Relaxed surfaces of HfBCd2 (P-3m1)

Miller indices refer to the conventional cell with roughly a = 3.1 Å, c = 16.1 Å. A slab's termination, or an adsorbate's site, needn't be the most stable one. Unless it was free, the lattice is the bulk crystal's, which may come from another functional.

A (0001) slab (2 B, 4 Cd and 2 Hf atoms), relaxed in r2SCAN:
8
Lattice="3.1731 0 0 -1.5865 2.748 0 0 0 28.2146" pbc="T T F"
Cd 0 1.832 7.35
Cd 1.587 0.916 9.905
Hf 0 0 12.438
B 1.587 0.916 14.117
B 0 1.832 14.097
Hf 0 0 15.776
Cd 0 1.832 18.31
Cd 1.587 0.916 20.865

A (11-23) slab (14 B, 28 Cd and 14 Hf atoms), relaxed in r2SCAN with the first 24 atoms held:
56
Lattice="5.496 0 0 2.748 16.3593 0 0 0 26.5354" pbc="T T F"
Cd 1.832 6.807 11.345
Hf 2.748 11.993 11.264
Cd 4.58 1.684 11.446
B 4.58 13.579 11.747
B 6.412 13.6 11.753
Cd 3.664 9.136 12.054
Cd 0.916 4.013 12.154
Hf 2.748 15.187 12.235
Hf 5.496 11.531 12.782
Cd 4.58 6.345 12.863
Cd 1.832 1.222 12.964
B 3.664 13.139 13.271
B 7.328 13.117 13.264
Cd 6.412 8.674 13.572
Cd 3.664 3.552 13.672
Hf 5.496 14.725 13.753
Hf 2.748 11.07 14.3
Cd 1.832 5.883 14.381
Cd 4.58 0.761 14.482
B 4.58 12.656 14.782
B 6.412 12.677 14.789
Cd 3.664 8.213 15.09
Cd 0.916 3.09 15.19
Hf 2.748 14.263 15.271
Cd 6.649 10.426 7.809
Hf 2.745 13.065 8.259
Cd 2.043 7.646 8.451
B 4.587 14.471 8.776
B 6.415 14.5 8.777
Cd 3.835 10.016 8.914
Hf 2.773 15.973 9.134
Cd 0.975 4.796 9.165
Cd 4.739 7.17 9.488
Hf 5.507 12.476 9.717
Cd 1.891 2.096 9.781
B 3.659 14.05 10.262
B 7.34 14.04 10.256
Cd 3.739 4.445 10.399
Cd 6.386 9.548 10.68
Hf 5.493 15.652 10.661
Cd 1.858 0.349 15.856
Hf 5.499 10.604 15.874
Cd 4.505 5.452 16.136
B 3.652 12.217 16.28
B 7.333 12.206 16.274
Cd 6.353 7.801 16.754
Hf 5.485 13.781 16.819
Cd 3.505 2.727 17.047
Cd 1.773 5.101 17.371
Hf 2.723 10.284 17.401
Cd 7.157 16.24 17.621
B 4.577 11.756 17.758
B 6.405 11.786 17.759
Cd 0.705 2.251 18.084
Hf 2.751 13.191 18.276
Cd 4.343 15.83 18.726

A (11-20) slab (14 B, 28 Cd and 14 Hf atoms), relaxed in r2SCAN:
56
Lattice="5.496 0 0 0 15.6516 0 0 0 24.5193" pbc="T T F"
Hf 0.025 1.506 7.475
Cd 1.846 4.101 7.47
Cd 3.65 11.551 7.47
Hf 5.471 14.145 7.475
B 3.661 0.019 7.572
B 1.835 15.632 7.572
Cd 3.449 6.548 7.727
Cd 2.047 9.104 7.727
Cd 4.631 4.109 8.924
Cd 0.865 11.543 8.924
Hf 2.74 1.654 9.042
Cd 0.771 6.569 8.97
Cd 4.725 9.083 8.97
Hf 2.756 13.998 9.042
B 0.907 0.007 9.117
B 4.589 15.645 9.117
B 3.661 0.009 10.678
Hf 0.005 1.664 10.675
Cd 1.821 4.188 10.697
Cd 3.62 6.601 10.741
Cd 1.876 9.05 10.741
Cd 3.675 11.464 10.697
Hf 5.491 13.988 10.675
B 1.835 15.643 10.678
B 0.918 0.01 12.26
Hf 2.75 1.668 12.26
Cd 4.555 4.152 12.26
Cd 0.853 6.594 12.26
Cd 4.643 9.058 12.26
Cd 0.941 11.5 12.26
Hf 2.746 13.983 12.26
B 4.578 15.642 12.26
B 3.661 0.009 13.841
Hf 0.005 1.664 13.844
Cd 1.821 4.188 13.822
Cd 3.62 6.601 13.778
Cd 1.876 9.05 13.778
Cd 3.675 11.464 13.822
Hf 5.491 13.988 13.844
B 1.835 15.643 13.841
B 0.907 0.007 15.402
B 4.589 15.645 15.402
Hf 2.74 1.654 15.477
Cd 0.771 6.569 15.549
Cd 4.725 9.083 15.549
Hf 2.756 13.998 15.477
Cd 4.631 4.109 15.595
Cd 0.865 11.543 15.595
Cd 3.449 6.548 16.793
Cd 2.047 9.104 16.793
B 3.661 0.019 16.948
B 1.835 15.632 16.948
Hf 0.025 1.506 17.044
Cd 1.846 4.101 17.05
Cd 3.65 11.551 17.05
Hf 5.471 14.145 17.044

A (01-13) slab (10 B, 20 Cd and 10 Hf atoms), relaxed in r2SCAN:
40
Lattice="3.1731 0 0 -1.5865 17.6899 0 0 0 25.601" pbc="T T F"
Hf 0 12.506 7.437
Cd 1.587 9.802 7.459
Cd 0 4.095 7.62
B 1.587 14.179 7.716
Cd 1.587 1.501 7.844
Cd 0 7.252 7.979
B 0 14.683 8.375
Hf 1.587 16.548 8.44
Cd 1.587 5.448 10
Hf 1.587 13.592 10.007
B 0 15.494 10.011
Cd 0 10.946 10.146
Cd 0 2.845 10.428
Cd 1.587 8.447 10.545
Hf 1.587 0.167 10.775
B 1.587 15.947 10.795
Hf 0 14.933 12.41
B 1.587 16.826 12.404
Cd 0 6.715 12.515
Cd 1.587 12.24 12.738
Cd 1.586 4.169 12.863
Cd 0 9.695 13.086
Hf 0 1.477 13.191
B 0 17.274 13.197
B 1.586 0.463 14.806
Hf 1.587 16.243 14.826
Cd 1.586 7.962 15.056
Cd 0 13.564 15.173
Cd 0 5.464 15.455
B 0 0.915 15.59
Hf 1.586 2.817 15.594
Cd 1.586 10.961 15.601
B 0 1.727 17.226
Hf 0 17.552 17.161
Cd 0 9.157 17.622
Cd 1.586 14.909 17.757
B 1.586 2.231 17.885
Cd 0 12.315 17.981
Cd 1.586 6.607 18.142
Hf 0 3.903 18.164

A (11-22) slab (14 B, 28 Cd and 14 Hf atoms), relaxed in r2SCAN with the first 22 atoms held:
56
Lattice="5.496 0 0 0 15.97 0 0 0 26.4714" pbc="T T F"
Cd 3.664 5.215 11.197
B 0.916 14.405 11.441
B 4.58 14.383 11.437
Cd 1.832 7.603 11.681
Hf 2.748 0.06 11.771
Cd 3.664 9.989 12.165
Cd 4.58 2.513 12.268
Hf 0 12.443 12.662
Cd 0.916 4.899 12.752
B 1.832 14.068 12.992
B 3.664 14.089 12.996
Cd 4.58 7.288 13.236
Hf 0 15.714 13.325
Cd 0.916 9.674 13.72
Cd 1.832 2.198 13.823
Hf 2.748 12.128 14.217
Cd 3.664 4.584 14.307
B 4.58 13.752 14.547
B 0.916 13.774 14.551
Cd 1.832 6.973 14.791
Hf 2.748 15.399 14.88
Cd 3.664 9.359 15.275
Cd 1.124 10.869 7.807
Hf 2.742 13.525 8.015
B 0.921 15.008 8.393
B 4.591 14.979 8.393
Hf 2.78 0.525 8.603
Cd 1.995 8.172 8.714
Cd 3.807 10.569 8.945
Cd 4.634 3.122 9.15
Hf 0.013 13.085 9.521
Cd 0.934 5.465 9.594
Cd 4.675 7.832 9.879
B 1.845 14.692 9.91
B 3.661 14.701 9.916
Hf 0 0.362 10.16
Cd 1.914 2.825 10.514
Cd 0.9 10.273 10.761
Hf 2.743 12.748 11.105
Cd 4.547 1.914 15.323
Cd 0.84 4.289 15.677
Hf 0.002 11.819 15.832
B 1.838 13.449 16.075
B 3.654 13.463 16.079
Hf 5.485 15.073 16.477
Cd 4.497 6.693 16.63
Cd 1.821 1.543 17
Cd 0.815 9.133 16.977
Hf 2.725 11.641 17.377
B 4.58 13.141 17.592
B 0.912 13.175 17.595
Cd 3.334 4.062 17.771
Cd 1.784 6.536 17.796
Hf 2.769 14.621 17.978
Cd 4.494 1.31 18.36
Cd 0.528 3.837 18.629

A (22-43) slab (28 B, 56 Cd and 28 Hf atoms), relaxed in r2SCAN with the first 45 atoms held:
112
Lattice="5.496 0 0 2.748 31.6629 0 0 0 26.8158" pbc="T T F"
B 4.58 14.747 11.263
B 6.412 14.769 11.266
Cd 3.664 26.345 11.421
Cd 3.664 5.578 11.473
Hf 2.748 16.408 11.515
Cd 1.832 7.988 11.84
Hf 5.496 28.82 11.798
Cd 4.58 18.883 11.891
B 7.328 30.459 12.047
B 3.664 30.481 12.05
Cd 3.664 10.395 12.206
Hf 2.748 0.458 12.299
Cd 6.412 21.29 12.257
Hf 5.496 12.87 12.582
Cd 4.58 23.7 12.624
Cd 4.58 2.933 12.676
B 1.832 14.509 12.831
B 3.664 14.531 12.834
Cd 0.916 5.34 13.042
Cd 6.412 26.107 12.99
Hf 5.496 16.17 13.084
Cd 4.58 7.749 13.408
Hf 2.748 28.582 13.366
Cd 1.832 18.645 13.46
B 4.58 30.221 13.615
B 6.412 30.243 13.619
Cd 0.916 10.156 13.774
Cd 3.664 21.052 13.826
Hf 5.496 0.219 13.868
Cd 1.832 2.694 14.244
Hf 2.748 12.631 14.15
Cd 7.328 23.461 14.192
B 4.58 14.27 14.4
B 6.412 14.292 14.403
Cd 3.664 5.101 14.61
Cd 3.664 25.868 14.558
Hf 2.748 15.931 14.652
Hf 5.496 28.343 14.935
Cd 1.832 7.511 14.977
Cd 4.58 18.406 15.029
B 3.664 30.004 15.187
B 7.328 29.983 15.184
Cd 3.664 9.918 15.343
Cd 6.412 20.813 15.395
Hf 5.496 31.644 15.436
Cd 1.12 11.054 7.804
Hf 2.741 13.714 7.89
B 4.587 15.186 8.193
B 6.415 15.216 8.194
Cd 2.176 24.284 8.24
Hf 2.774 16.711 8.326
Cd 3.715 26.82 8.332
Cd 4.63 19.298 8.714
Hf 5.482 29.446 8.667
Cd 1.996 8.406 8.849
Cd 3.802 10.811 8.966
B 3.671 30.948 8.978
B 7.339 30.915 8.975
Hf 2.78 0.776 9.114
Cd 6.389 21.66 9.143
Cd 4.857 24.15 9.184
Hf 5.506 13.354 9.415
Cd 4.633 3.39 9.532
B 1.844 14.978 9.724
B 3.658 14.987 9.728
Cd 6.411 26.639 9.767
Cd 0.932 5.75 9.865
Hf 5.492 16.629 9.889
Cd 4.676 8.128 10.034
Cd 1.917 19.095 10.153
Hf 2.763 29.075 10.184
Cd 3.652 21.592 10.467
B 4.595 30.696 10.507
B 6.409 30.709 10.51
Hf 5.498 0.685 10.677
Cd 6.397 10.61 10.788
Cd 1.913 3.16 10.915
Hf 2.743 13.096 11.013
Cd 7.374 23.943 11.21
Cd 4.547 2.486 15.758
Hf 5.499 12.398 15.775
B 1.839 14.038 15.942
B 3.653 14.052 15.945
Cd 0.841 4.874 15.995
Cd 4.604 23.174 15.962
Hf 5.487 15.675 16.268
Cd 6.336 25.657 16.305
Hf 2.751 28.125 16.564
Cd 1.858 18.104 16.702
B 4.586 29.763 16.725
B 6.401 29.776 16.727
Cd 4.498 7.323 16.825
Hf 2.736 31.405 17.043
Cd 6.303 9.777 17.055
Hf 2.726 12.291 17.327
Cd 3.445 20.602 17.27
Cd 7.375 23.092 17.332
Cd 1.822 2.204 17.447
B 4.579 13.798 17.472
B 6.409 13.831 17.473
Cd 3.623 25.456 17.734
Hf 2.768 15.292 17.79
Cd 1.786 7.228 17.999
Cd 3.338 4.755 18.088
Cd 4.554 17.921 18.143
Hf 5.47 28.044 18.128
Cd 6.113 20.435 18.321
B 7.327 29.536 18.255
B 3.658 29.569 18.261
Hf 5.515 31.04 18.561
Cd 4.496 2.036 18.827
Cd 0.531 4.574 18.966

A (11-22) slab (14 B, 28 Cd and 14 Hf atoms), relaxed in r2SCAN with the first 20 atoms held:
56
Lattice="5.496 0 0 0 15.97 0 0 0 25.4902" pbc="T T F"
Hf 2.748 12.758 11.107
Cd 3.664 5.215 11.197
B 0.916 14.405 11.441
B 4.58 14.383 11.437
Cd 1.832 7.603 11.681
Hf 2.748 0.06 11.771
Cd 3.664 9.989 12.165
Cd 4.58 2.513 12.268
Hf 0 12.443 12.662
Cd 0.916 4.899 12.752
B 1.832 14.068 12.992
B 3.664 14.089 12.996
Cd 4.58 7.288 13.236
Hf 0 15.714 13.325
Cd 0.916 9.674 13.72
Cd 1.832 2.198 13.823
Hf 2.748 12.128 14.217
Cd 3.664 4.584 14.307
B 4.58 13.752 14.547
B 0.916 13.774 14.551
Cd 2.112 3.402 7.647
Cd 1.108 10.885 7.771
Hf 2.737 13.542 8.003
Cd 3.636 5.775 8.262
B 0.904 14.999 8.396
B 4.581 14.983 8.395
Hf 2.729 0.543 8.559
Cd 2.083 8.227 8.616
Cd 4.86 2.966 8.677
Cd 3.785 10.639 8.913
Cd 0.888 5.507 9.516
Hf 0.002 13.093 9.525
B 1.839 14.694 9.909
B 3.654 14.717 9.909
Cd 4.755 7.98 9.997
Hf 5.494 0.37 10.153
Cd 1.916 2.799 10.698
Cd 0.948 10.303 10.72
Cd 1.884 7.003 14.656
Hf 2.759 15.404 14.868
Cd 4.565 1.874 15.527
Cd 3.632 9.365 15.5
Hf 5.492 11.838 15.841
Cd 0.774 4.231 15.982
B 1.839 13.456 16.064
B 3.656 13.474 16.075
Hf 0.008 15.089 16.423
Cd 4.74 6.746 16.532
Cd 1.888 1.553 17.006
Cd 0.85 9.2 17.034
Cd 3.404 4.084 17.269
Hf 2.74 11.687 17.401
Cd 2.08 6.688 17.643
B 0.908 13.213 17.588
B 4.586 13.209 17.606
Hf 2.713 14.644 17.936

A (12-31) slab (22 B, 44 Cd and 22 Hf atoms), relaxed in r2SCAN with the first 32 atoms held:
88
Lattice="8.3952 0 0 -2.9983 15.686 0 0 0 26.056" pbc="T T F"
Cd 3.598 4.53 11.024
Hf -1.199 14.364 11.066
Cd 5.397 6.982 11.209
B 3.598 0.356 11.301
B 5.397 0.401 11.645
Cd 0.6 9.46 11.738
Hf 7.196 2.078 11.881
Cd 2.399 11.912 11.922
Cd 0.6 4.599 12.061
Hf 4.198 14.433 12.102
Cd 2.399 7.051 12.245
B 0.6 0.425 12.338
B 2.399 0.47 12.682
Cd 5.997 9.529 12.775
Hf 4.198 2.147 12.917
Cd -0.6 11.981 12.959
Cd 5.997 4.668 13.097
Hf 1.199 14.502 13.139
Cd -0.6 7.12 13.281
B 5.997 0.493 13.374
B 7.796 0.538 13.718
Cd 2.998 9.598 13.811
Hf 1.199 2.216 13.954
Cd 4.797 12.05 13.995
Cd 2.998 4.736 14.134
Hf -1.799 14.571 14.175
Cd 4.797 7.189 14.318
B 2.998 0.562 14.411
B 4.797 0.607 14.755
Cd 0 9.666 14.847
Hf 6.596 2.284 14.99
Cd 1.799 12.119 15.032
B 0.773 0.198 7.595
Hf 2.468 1.695 7.751
Cd 5.954 11.78 7.761
Cd 4.283 9.337 7.908
Hf -0.589 14.342 7.907
Cd 4.168 4.289 7.97
B 4.208 0.176 8.298
Cd 5.69 6.797 8.28
B 5.94 0.227 8.627
Cd 2.948 11.87 8.573
Hf 7.803 1.751 8.693
Cd 1.183 4.338 8.799
Cd 2.777 6.807 8.814
Cd 1.375 9.378 8.811
Hf 4.805 14.371 8.839
B 1.252 0.24 9.283
Cd -1.621 9.373 9.493
B 3.017 0.273 9.628
Cd 0.029 11.851 9.664
Hf 4.813 1.945 9.819
Cd 6.678 4.444 9.83
Cd 0.012 6.877 9.927
Hf 1.822 14.322 10.009
B 6.599 0.291 10.282
B -0.005 0.335 10.596
Hf 1.795 2.016 10.861
Cd 3.697 9.41 10.882
Cd 5.383 11.882 10.857
Cd 0.014 4.767 15.199
Cd 1.7 7.239 15.174
Hf 3.602 14.633 15.195
B 0.005 0.628 15.46
B 1.796 0.672 15.774
Hf 3.575 2.327 16.047
Cd 5.385 9.772 16.129
Cd -1.281 12.205 16.226
Hf 0.584 14.704 16.237
B 5.379 0.689 16.428
Cd 5.368 4.798 16.391
Cd -1.377 7.276 16.563
B 7.143 0.723 16.773
Hf 0.592 2.278 17.217
Cd 4.022 7.271 17.245
Cd 2.62 9.842 17.242
Cd 4.214 12.311 17.257
B 2.455 0.736 17.429
Hf -2.406 14.898 17.363
Cd 2.449 4.779 17.483
B 4.188 0.787 17.758
Cd -0.293 9.851 17.776
Hf 5.986 2.307 18.149
Cd 1.114 7.312 18.148
Cd 1.229 12.36 18.086
Cd -0.557 4.868 18.295
Hf 2.929 14.954 18.305
B 7.622 0.765 18.461

A (12-33) slab (22 B, 44 Cd and 22 Hf atoms), relaxed in r2SCAN with the first 32 atoms held:
88
Lattice="8.3952 0 0 -0.5997 15.9587 0 0 0 26.1368" pbc="T T F"
B 1.199 0.665 11.373
Cd 0 7.426 11.439
Hf 7.196 14.93 11.357
Cd 5.397 12.407 11.506
Cd 6.596 4.971 11.575
Cd 3.598 9.952 11.642
B 2.998 0.754 11.708
Hf 4.797 2.448 11.724
B 6.596 0.868 12.391
Hf 4.198 15.133 12.376
Cd 5.397 7.629 12.457
Cd 2.399 12.61 12.525
Cd 3.598 5.174 12.593
B 0 0.957 12.727
Hf 1.799 2.651 12.742
Cd 0.6 10.155 12.661
B 3.598 1.071 13.41
Hf 1.199 15.336 13.394
Cd 2.399 7.832 13.476
Cd 7.796 12.813 13.544
Cd 0.6 5.377 13.612
B 5.397 1.16 13.745
Cd 5.997 10.357 13.679
Hf 7.196 2.854 13.761
B 0.6 1.274 14.429
Hf 6.596 15.539 14.413
Cd 7.796 8.035 14.495
Cd 5.997 5.579 14.631
Cd 4.797 13.016 14.562
Cd 2.998 10.56 14.698
B 2.399 1.363 14.764
Hf 4.198 3.056 14.78
B 6.762 0.035 7.719
Hf 0.052 1.547 7.683
Cd 1.56 4.273 7.796
Cd 7.247 9.405 7.915
Hf 7.803 14.507 8.217
Cd 0.31 6.885 8.348
Cd 5.955 11.973 8.265
B 1.807 0.11 8.414
Cd 7.065 4.362 8.356
Hf 5.403 1.724 8.608
B 3.535 0.194 8.739
Cd 4.344 9.527 8.749
Hf 4.803 14.65 9.152
Cd 5.812 6.98 9.265
Cd 2.997 12.118 9.288
B 7.243 0.292 9.388
Cd 4.219 4.522 9.382
Cd 1.339 9.596 9.372
B 0.614 0.367 9.724
Hf 2.406 2.053 9.706
Cd 2.946 7.166 10.111
Cd 0.04 12.198 10.243
Hf 1.814 14.744 10.311
B 4.196 0.469 10.372
B 5.991 0.555 10.678
Hf 7.794 2.26 10.716
Cd 1.164 4.816 10.676
Cd 6.68 9.801 10.824
Cd 4.714 8.186 15.313
Hf 3.6 15.727 15.42
B 6.002 1.473 15.459
Cd 1.835 13.17 15.461
B 7.797 1.559 15.765
Hf 1.184 3.243 15.826
Cd 2.959 5.788 15.894
Cd 0.052 10.821 16.026
B 2.984 1.661 16.413
Hf 0.593 15.934 16.431
B 4.75 1.736 16.749
Cd 0.001 5.869 16.849
Cd 1.659 8.39 16.765
Cd 7.175 13.465 16.754
Cd 5.581 11.007 16.872
Hf 6.591 3.337 16.985
B 0.063 1.834 17.397
Cd 7.05 8.459 17.387
Hf 6.59 0.304 17.528
B 1.791 1.918 17.722
Cd 2.689 11.101 17.789
Cd 4.329 13.624 17.78
Hf 3.59 3.48 17.92
Cd 5.438 6.014 17.872
Cd 4.146 8.581 18.222
Cd 1.438 13.714 18.341
B 5.232 1.992 18.418
Hf 3.546 0.481 18.454

A (11-21) slab (14 B, 28 Cd and 14 Hf atoms), relaxed in r2SCAN with the first 22 atoms held:
56
Lattice="5.496 0 0 2.748 15.7318 0 0 0 25.8034" pbc="T T F"
Cd 3.664 11.101 10.902
Hf 5.496 13.591 11.155
B 7.328 15.241 11.322
B 3.664 15.263 11.324
Hf 2.748 1.181 11.492
Cd 4.58 3.671 11.744
Cd 6.412 6.094 11.99
Cd 4.58 8.518 12.235
Cd 6.412 10.941 12.481
Hf 2.748 13.431 12.733
B 4.58 15.081 12.901
B 6.412 15.103 12.903
Hf 5.496 1.021 13.07
Cd 1.832 3.511 13.323
Cd 3.664 5.934 13.568
Cd 1.832 8.358 13.814
Cd 3.664 10.781 14.059
Hf 5.496 13.271 14.312
B 3.664 14.943 14.481
B 7.328 14.921 14.479
Hf 2.748 0.861 14.649
Cd 4.58 3.351 14.901
Cd 2.161 8.887 7.827
Cd 3.707 11.418 7.792
Hf 5.48 14.054 7.998
B 7.335 15.536 8.23
B 3.669 15.57 8.233
Hf 2.775 1.333 8.291
Cd 4.627 3.934 8.559
Cd 4.84 8.795 8.795
Cd 6.386 6.316 8.861
Cd 6.404 11.309 9.234
Hf 2.759 13.762 9.532
B 4.593 15.397 9.774
B 6.407 15.412 9.775
Hf 5.495 1.324 9.859
Cd 1.912 3.8 9.999
Cd 3.649 6.303 10.204
Cd 1.879 8.693 10.809
Cd 6.365 5.759 14.994
Cd 4.595 8.148 15.599
Cd 6.332 10.652 15.805
Hf 2.749 13.128 15.944
B 4.585 14.771 16.029
B 6.399 14.787 16.03
Hf 5.485 0.689 16.271
Cd 1.84 3.143 16.569
Cd 1.858 8.136 16.943
Cd 3.404 5.657 17.008
Cd 3.617 10.517 17.245
Hf 5.469 13.119 17.512
B 3.657 14.647 17.574
B 7.323 14.613 17.57
Hf 2.764 0.397 17.805
Cd 4.537 3.034 18.012
Cd 6.083 5.565 17.977

A (11-23) slab (14 B, 28 Cd and 14 Hf atoms), relaxed in r2SCAN with the first 20 atoms held:
56
Lattice="5.496 0 0 2.748 16.3593 0 0 0 25.0787" pbc="T T F"
Cd 1.832 2.146 10.717
B 7.328 14.041 11.018
B 3.664 14.062 11.025
Cd 6.412 9.598 11.325
Cd 3.664 4.475 11.426
Hf 5.496 15.648 11.507
Cd 1.832 6.807 12.135
Hf 2.748 11.993 12.054
Cd 4.58 1.684 12.235
B 4.58 13.579 12.536
B 6.412 13.6 12.543
Cd 3.664 9.136 12.843
Cd 0.916 4.013 12.944
Hf 2.748 15.187 13.025
Hf 5.496 11.531 13.572
Cd 4.58 6.345 13.653
Cd 1.832 1.222 13.753
B 3.664 13.139 14.06
B 7.328 13.117 14.054
Cd 6.412 8.674 14.361
Hf 5.539 13.503 7.563
Cd 2.086 3.023 7.815
Cd 4.873 8.067 7.829
B 3.66 14.889 8.033
B 7.339 14.89 8.049
Cd 6.399 10.535 8.227
Hf 2.739 0.047 8.356
Cd 3.717 5.365 8.443
Cd 4.804 2.514 8.839
Cd 2.057 7.771 8.788
Hf 2.743 12.905 9.034
B 4.591 14.485 9.53
B 6.409 14.508 9.542
Cd 0.927 5.038 9.709
Cd 3.666 10.07 9.762
Hf 2.757 16.094 9.919
Hf 5.487 12.444 10.545
Cd 4.659 7.266 10.766
Cd 3.585 3.554 14.313
Hf 5.505 14.735 14.533
Hf 2.739 11.085 15.16
Cd 4.577 0.75 15.317
Cd 1.821 5.782 15.37
B 4.583 12.672 15.536
B 6.4 12.694 15.549
Hf 2.753 14.274 16.045
Cd 3.44 8.306 16.239
Cd 0.691 3.05 16.291
Cd 4.527 5.455 16.635
Hf 5.505 10.773 16.722
Cd 1.845 0.285 16.851
B 3.653 12.289 17.03
B 7.332 12.29 17.046
Cd 3.371 2.753 17.25
Cd 6.158 7.797 17.263
Hf 5.453 13.676 17.516
